Relaxed surfaces of Ag2HgSiTeSe3 (Cm)

Miller indices refer to the conventional cell with roughly a = 8.6 Å, b = 8.5 Å, c = 7.4 Å, beta = 125.0°. A slab's termination, or an adsorbate's site, needn't be the most stable one. Unless it was free, the lattice is the bulk crystal's, which may come from another functional.

A (11-1) slab (16 Ag, 8 Hg, 24 Se, 8 Si and 8 Te atoms), relaxed in r2SCAN+rVV10 with the first 22 atoms held:
64
Lattice="7.2954 0 0 -2.8058 10.9696 0 0 0 35.5087" pbc="T T F"
Te 3.581 5.382 14.593
Te -1.47 10.867 14.593
Si -0.095 1.954 15.003
Si 2.15 7.439 15.003
Se 5.042 1.288 15.41
Se -0.009 6.773 15.41
Ag 3.482 3.154 16.303
Ag -1.568 8.639 16.303
Se 0.921 2.99 16.744
Se 3.166 8.474 16.744
Hg -0.132 5.374 17.754
Hg 2.113 10.859 17.754
Se 4.688 4.38 18.349
Se -0.362 9.865 18.349
Ag 1.428 1.262 18.626
Ag 3.673 6.747 18.626
Te 6.21 1.086 19.871
Te 1.16 6.57 19.871
Si 4.78 3.142 20.28
Si -0.271 8.627 20.28
Se 2.621 2.476 20.687
Se 4.866 7.961 20.687
Se 1.993 2.358 7.904
Se 4.053 7.501 7.856
Hg -1.072 8.681 8.145
Te 5.613 4.266 8.609
Te 0.967 10.256 8.68
Ag 0.929 4.292 9.25
Ag 3.539 9.51 9.405
Si 2.235 1.136 9.681
Si 4.477 6.145 9.726
Ag 1.055 8.182 10.514
Se 0.274 0.366 10.632
Ag 6.091 2.56 10.632
Se 2.388 5.893 10.608
Se -1.446 7.259 11.27
Se 3.587 1.865 11.415
Hg 2.339 3.888 12.611
Hg 4.64 9.287 12.624
Se -0.222 3.251 13.112
Se 2.042 8.727 13.096
Ag 3.795 0.127 13.32
Ag -1.26 5.651 13.311
Ag 1.11 4.382 21.628
Ag 3.352 9.871 21.606
Se 5.823 4.134 22.046
Se 0.786 9.568 22.063
Hg 2.545 0.959 22.937
Hg 4.835 6.494 22.951
Se 0.037 0.154 23.659
Se 2.261 5.576 23.727
Ag 6.592 2.651 24.062
Ag 1.159 7.9 24.074
Te 3.873 2.265 24.995
Te -1.425 7.758 25.167
Si 2.287 4.177 25.549
Si 4.556 9.948 25.632
Se 2.25 9.554 25.934
Se 0.312 3.462 26.311
Ag 5.788 5.232 26.275
Ag 2.946 0.307 26.529
Hg 2.728 7.301 26.836
Se 3.395 4.996 27.432
Se -2.016 10.618 27.589

A (001) slab (6 Ag, 3 Hg, 9 Se, 3 Si and 3 Te atoms), relaxed in r2SCAN+rVV10 with the first 14 atoms held:
24
Lattice="5.9264 0 0 -0.1828 5.9236 0 0 0 32.4451" pbc="T T F"
Se 2.75 3.08 11.359
Te 0.045 5.702 11.768
Ag 1.344 1.913 13.215
Ag 3.873 4.522 13.215
Se 2.919 0.37 14.725
Se 5.464 2.995 14.725
Si 4.353 1.526 16.095
Hg 1.395 4.394 16.161
Se 5.696 0.223 17.374
Te 2.992 2.846 17.783
Ag 0.892 1.665 19.23
Ag 4.107 4.98 19.23
Se 2.484 0.138 20.74
Se 5.682 3.437 20.74
Ag 1.421 1.495 8.412
Se 2.811 5.549 8.618
Se -0.103 3.407 8.653
Hg 4.6 1.37 10.073
Si 1.425 4.413 10.064
Si 1.177 4.61 22.102
Hg 4.263 1.616 22.275
Se 2.741 3.669 23.471
Te 5.52 5.668 23.828
Ag 1.338 1.766 24.01
